Relaxed structures from a DFT study of SiHCl3 adsorbed on Si/Ti-terminated C54-TiSi2(131) (axes a < b < c)

They can include metastable forms and reference structures, such as a clean host or a free molecule. Learned potentials proposed many of the starting structures, and made any amorphous part.

A slab (Cl3HSi49Ti24), relaxed in rev-vdW-DF2 with the first 36 atoms held:
77
Lattice="11.2998 0 0 -0.3276 9.7828 0 0 0 25" pbc="T T F"
Ti 2.534 0.134 6.02
Si -0.004 1.211 6
Si 8.731 2.317 6.04
Ti 6.192 3.394 6.02
Si 3.653 4.472 6
Si 1.088 5.578 6.04
Ti 9.849 6.655 6.02
Si 7.311 7.733 6
Si 4.746 8.839 6.04
Si 6.667 0.95 6.575
Si 4.103 2.057 6.615
Ti 1.564 3.134 6.596
Si 10.325 4.211 6.575
Si 7.76 5.317 6.615
Ti 5.221 6.395 6.596
Si 2.682 7.472 6.575
Si 0.117 8.578 6.615
Ti 8.879 9.656 6.596
Si 4.083 0.167 8.302
Si 1.518 1.274 8.342
Ti 10.279 2.351 8.322
Si 7.74 3.428 8.302
Si 5.175 4.535 8.342
Ti 2.636 5.612 8.322
Si 0.098 6.689 8.302
Si 8.832 7.796 8.342
Ti 6.294 8.873 8.322
Si 8.189 1.013 8.918
Ti 5.651 2.09 8.898
Si 3.112 3.168 8.878
Si 0.547 4.274 8.918
Ti 9.308 5.351 8.898
Si 6.769 6.428 8.878
Si 4.204 7.535 8.918
Ti 1.666 8.612 8.898
Si 10.427 9.69 8.878
Si 0.522 2.386 10.623
Si 4.17 5.649 10.627
Si 7.829 8.914 10.627
Si 5.601 0.266 10.691
Ti 3.047 1.331 10.692
Si 9.268 3.509 10.669
Ti 6.705 4.586 10.669
Si 1.614 6.785 10.687
Ti 10.36 7.856 10.68
Ti 9.741 1.034 11.195
Si 7.231 2.149 11.192
Ti 2.088 4.301 11.205
Si 10.884 5.416 11.194
Ti 5.74 7.566 11.196
Si 3.243 8.668 11.18
Si 4.615 3.264 11.298
Si 8.273 6.515 11.273
Si 0.627 9.777 11.28
Si 8.345 4.53 12.837
Ti 7.137 0.287 12.897
Si 4.694 1.3 12.937
Ti 10.796 3.533 12.878
Si 5.626 5.726 12.944
Ti 3.143 6.809 12.896
Si 0.678 7.796 12.931
Si 1.98 2.473 12.979
Si 9.297 8.997 12.979
Ti 2.557 0 13.443
Si 7.267 7.584 13.411
Si -0.028 1.049 13.491
Si 8.787 2.073 13.507
Ti 6.236 3.291 13.502
Si 3.603 4.32 13.496
Si 1.1 5.364 13.514
Ti 9.83 6.508 13.508
Si 4.765 8.635 13.524
H 6.525 6.64 15.84
Cl 6.779 3.695 16.089
Cl 9.383 5.923 16.105
Si 7.353 5.656 16.567
Cl 7.241 5.779 18.603

A slab (Cl3HSi49Ti24), relaxed in rev-vdW-DF2 with the first 36 atoms held:
77
Lattice="11.2998 0 0 -0.3276 9.7828 0 0 0 25" pbc="T T F"
Ti 2.534 0.134 6.02
Si -0.004 1.211 6
Si 8.731 2.317 6.04
Ti 6.192 3.394 6.02
Si 3.653 4.472 6
Si 1.088 5.578 6.04
Ti 9.849 6.655 6.02
Si 7.311 7.733 6
Si 4.746 8.839 6.04
Si 6.667 0.95 6.575
Si 4.103 2.057 6.615
Ti 1.564 3.134 6.596
Si 10.325 4.211 6.575
Si 7.76 5.317 6.615
Ti 5.221 6.395 6.596
Si 2.682 7.472 6.575
Si 0.117 8.578 6.615
Ti 8.879 9.656 6.596
Si 4.083 0.167 8.302
Si 1.518 1.274 8.342
Ti 10.279 2.351 8.322
Si 7.74 3.428 8.302
Si 5.175 4.535 8.342
Ti 2.636 5.612 8.322
Si 0.098 6.689 8.302
Si 8.832 7.796 8.342
Ti 6.294 8.873 8.322
Si 8.189 1.013 8.918
Ti 5.651 2.09 8.898
Si 3.112 3.168 8.878
Si 0.547 4.274 8.918
Ti 9.308 5.351 8.898
Si 6.769 6.428 8.878
Si 4.204 7.535 8.918
Ti 1.666 8.612 8.898
Si 10.427 9.69 8.878
Si 0.513 2.389 10.626
Si 4.17 5.653 10.626
Si 7.837 8.907 10.623
Si 5.609 0.249 10.673
Ti 3.049 1.331 10.674
Si 9.255 3.522 10.686
Ti 6.701 4.595 10.685
Si 1.613 6.787 10.687
Ti 10.363 7.853 10.691
Ti 9.734 1.039 11.208
Si 7.226 2.153 11.192
Ti 2.081 4.309 11.175
Si 10.886 5.407 11.177
Ti 5.754 7.551 11.201
Si 3.24 8.673 11.188
Si 0.959 0.005 11.306
Si 4.612 3.262 11.277
Si 8.27 6.518 11.287
Ti 7.136 0.27 12.878
Si 4.692 1.286 12.855
Si 1.965 2.485 12.943
Ti 10.781 3.545 12.892
Si 8.326 4.535 12.926
Ti 3.145 6.802 12.887
Si 0.71 7.822 12.928
Si 5.632 5.723 12.985
Si 9.292 8.992 12.978
Si 3.567 4.317 13.441
Ti 9.876 6.521 13.445
Ti 2.581 0.035 13.512
Si 11.256 1.058 13.506
Si 8.748 2.091 13.514
Ti 6.188 3.252 13.5
Si 1.115 5.358 13.518
Si 7.291 7.57 13.5
Si 4.778 8.602 13.468
H 5.846 0.172 15.697
Cl 2.995 0.872 16.054
Cl 5.64 3.102 16.098
Si 5.035 1.127 16.489
Cl 5.193 0.888 18.512

A slab (Cl3HSi49Ti24), relaxed in rev-vdW-DF2 with the first 36 atoms held:
77
Lattice="11.2998 0 0 -0.3276 9.7828 0 0 0 25" pbc="T T F"
Ti 2.534 0.134 6.02
Si -0.004 1.211 6
Si 8.731 2.317 6.04
Ti 6.192 3.394 6.02
Si 3.653 4.472 6
Si 1.088 5.578 6.04
Ti 9.849 6.655 6.02
Si 7.311 7.733 6
Si 4.746 8.839 6.04
Si 6.667 0.95 6.575
Si 4.103 2.057 6.615
Ti 1.564 3.134 6.596
Si 10.325 4.211 6.575
Si 7.76 5.317 6.615
Ti 5.221 6.395 6.596
Si 2.682 7.472 6.575
Si 0.117 8.578 6.615
Ti 8.879 9.656 6.596
Si 4.083 0.167 8.302
Si 1.518 1.274 8.342
Ti 10.279 2.351 8.322
Si 7.74 3.428 8.302
Si 5.175 4.535 8.342
Ti 2.636 5.612 8.322
Si 0.098 6.689 8.302
Si 8.832 7.796 8.342
Ti 6.294 8.873 8.322
Si 8.189 1.013 8.918
Ti 5.651 2.09 8.898
Si 3.112 3.168 8.878
Si 0.547 4.274 8.918
Ti 9.308 5.351 8.898
Si 6.769 6.428 8.878
Si 4.204 7.535 8.918
Ti 1.666 8.612 8.898
Si 10.427 9.69 8.878
Si 0.522 2.385 10.623
Si 4.171 5.649 10.626
Si 7.828 8.914 10.627
Si 5.599 0.265 10.687
Ti 3.049 1.331 10.691
Si 9.266 3.51 10.673
Ti 6.706 4.591 10.673
Si 1.613 6.783 10.686
Ti 10.359 7.856 10.685
Ti 9.739 1.03 11.202
Si 7.224 2.151 11.188
Ti 2.092 4.3 11.209
Si 10.884 5.413 11.191
Ti 5.739 7.57 11.175
Si 3.244 8.667 11.178
Si 4.617 3.265 11.306
Si 8.27 6.522 11.276
Si 0.628 9.779 11.287
Ti 7.131 0.28 12.889
Si 4.696 1.298 12.928
Ti 10.794 3.531 12.878
Si 8.35 4.547 12.857
Si 5.622 5.745 12.944
Ti 3.14 6.805 12.892
Si 0.686 7.795 12.925
Si 1.978 2.47 12.979
Si 9.29 8.984 12.986
Si 7.224 7.577 13.441
Ti 2.234 9.782 13.445
Si -0.023 1.047 13.499
Si 8.762 2.083 13.467
Ti 6.239 3.295 13.512
Si 3.617 4.318 13.507
Si 1.105 5.353 13.513
Ti 9.847 6.511 13.498
Si 4.774 8.618 13.518
H 9.523 3.432 15.697
Cl 6.666 4.124 16.053
Cl 9.307 6.36 16.092
Si 8.706 4.386 16.484
Cl 8.859 4.161 18.51

A slab (Cl3HSi49Ti24), relaxed in rev-vdW-DF2 with the first 36 atoms held:
77
Lattice="11.2998 0 0 -0.3276 9.7828 0 0 0 25" pbc="T T F"
Ti 2.534 0.134 6.02
Si -0.004 1.211 6
Si 8.731 2.317 6.04
Ti 6.192 3.394 6.02
Si 3.653 4.472 6
Si 1.088 5.578 6.04
Ti 9.849 6.655 6.02
Si 7.311 7.733 6
Si 4.746 8.839 6.04
Si 6.667 0.95 6.575
Si 4.103 2.057 6.615
Ti 1.564 3.134 6.596
Si 10.325 4.211 6.575
Si 7.76 5.317 6.615
Ti 5.221 6.395 6.596
Si 2.682 7.472 6.575
Si 0.117 8.578 6.615
Ti 8.879 9.656 6.596
Si 4.083 0.167 8.302
Si 1.518 1.274 8.342
Ti 10.279 2.351 8.322
Si 7.74 3.428 8.302
Si 5.175 4.535 8.342
Ti 2.636 5.612 8.322
Si 0.098 6.689 8.302
Si 8.832 7.796 8.342
Ti 6.294 8.873 8.322
Si 8.189 1.013 8.918
Ti 5.651 2.09 8.898
Si 3.112 3.168 8.878
Si 0.547 4.274 8.918
Ti 9.308 5.351 8.898
Si 6.769 6.428 8.878
Si 4.204 7.535 8.918
Ti 1.666 8.612 8.898
Si 10.427 9.69 8.878
Si 0.512 2.388 10.627
Si 4.171 5.654 10.627
Si 7.837 8.908 10.623
Si 5.611 0.248 10.669
Ti 3.047 1.325 10.668
Si 9.257 3.525 10.688
Ti 6.702 4.595 10.68
Si 1.616 6.788 10.692
Ti 10.362 7.853 10.693
Ti 9.731 1.041 11.205
Si 7.227 2.156 11.194
Ti 2.082 4.305 11.196
Si 10.886 5.407 11.18
Ti 5.756 7.556 11.195
Si 3.246 8.671 11.193
Si 0.958 0.003 11.298
Si 4.616 3.254 11.273
Si 8.27 6.516 11.28
Si 4.689 1.269 12.836
Ti 7.139 0.272 12.878
Si 1.969 2.465 12.944
Ti 10.786 3.548 12.896
Si 8.321 4.535 12.931
Ti 3.152 6.81 12.897
Si 0.71 7.822 12.937
Si 5.64 5.737 12.979
Si 9.296 8.995 12.979
Si 3.609 4.324 13.41
Ti 9.872 6.522 13.443
Ti 2.579 0.03 13.503
Si 11.246 1.06 13.497
Si 8.743 2.103 13.514
Ti 6.173 3.248 13.507
Si 1.108 5.374 13.525
Si 7.287 7.572 13.491
Si 4.803 8.595 13.507
H 2.868 3.384 15.842
Cl 3.13 0.441 16.091
Cl 5.729 2.677 16.104
Si 3.7 2.403 16.57
Cl 3.595 2.528 18.605

A slab (Cl3HSi49Ti24), relaxed in rev-vdW-DF2 with the first 36 atoms held:
77
Lattice="11.2998 0 0 -0.3276 9.7828 0 0 0 25" pbc="T T F"
Ti 2.534 0.134 6.02
Si -0.004 1.211 6
Si 8.731 2.317 6.04
Ti 6.192 3.394 6.02
Si 3.653 4.472 6
Si 1.088 5.578 6.04
Ti 9.849 6.655 6.02
Si 7.311 7.733 6
Si 4.746 8.839 6.04
Si 6.667 0.95 6.575
Si 4.103 2.057 6.615
Ti 1.564 3.134 6.596
Si 10.325 4.211 6.575
Si 7.76 5.317 6.615
Ti 5.221 6.395 6.596
Si 2.682 7.472 6.575
Si 0.117 8.578 6.615
Ti 8.879 9.656 6.596
Si 4.083 0.167 8.302
Si 1.518 1.274 8.342
Ti 10.279 2.351 8.322
Si 7.74 3.428 8.302
Si 5.175 4.535 8.342
Ti 2.636 5.612 8.322
Si 0.098 6.689 8.302
Si 8.832 7.796 8.342
Ti 6.294 8.873 8.322
Si 8.189 1.013 8.918
Ti 5.651 2.09 8.898
Si 3.112 3.168 8.878
Si 0.547 4.274 8.918
Ti 9.308 5.351 8.898
Si 6.769 6.428 8.878
Si 4.204 7.535 8.918
Ti 1.666 8.612 8.898
Si 10.427 9.69 8.878
Si 0.515 2.389 10.623
Si 4.172 5.652 10.627
Si 7.832 8.914 10.626
Si 5.604 0.26 10.682
Ti 3.045 1.328 10.683
Si 9.26 3.522 10.681
Ti 6.702 4.591 10.682
Si 1.617 6.781 10.684
Ti 10.363 7.853 10.677
Ti 9.732 1.045 11.211
Si 7.231 2.15 11.181
Ti 2.091 4.298 11.198
Si 10.885 5.412 11.196
Ti 5.745 7.563 11.203
Si 3.245 8.667 11.181
Si 0.951 -0.001 11.284
Si 4.609 3.261 11.279
Si 8.273 6.522 11.288
Ti 7.135 0.287 12.889
Si 4.683 1.282 12.909
Ti 10.792 3.536 12.889
Si 8.337 4.549 12.905
Ti 3.147 6.806 12.894
Si 0.694 7.8 12.905
Si 1.973 2.47 12.965
Si 5.63 5.731 12.973
Si 9.298 8.991 12.964
Ti 2.555 -0.001 13.444
Ti 6.211 3.265 13.443
Si -0.031 1.048 13.497
Si 8.742 2.118 13.522
Si 3.617 4.311 13.486
Si 1.12 5.35 13.504
Ti 9.861 6.528 13.507
Si 7.269 7.578 13.453
Si 4.766 8.631 13.524
Cl 10.009 6.478 16.089
H 7.111 6.801 16.346
Cl 8.451 9.372 16.807
Si 8.313 7.356 16.996
Cl 8.424 6.812 18.963
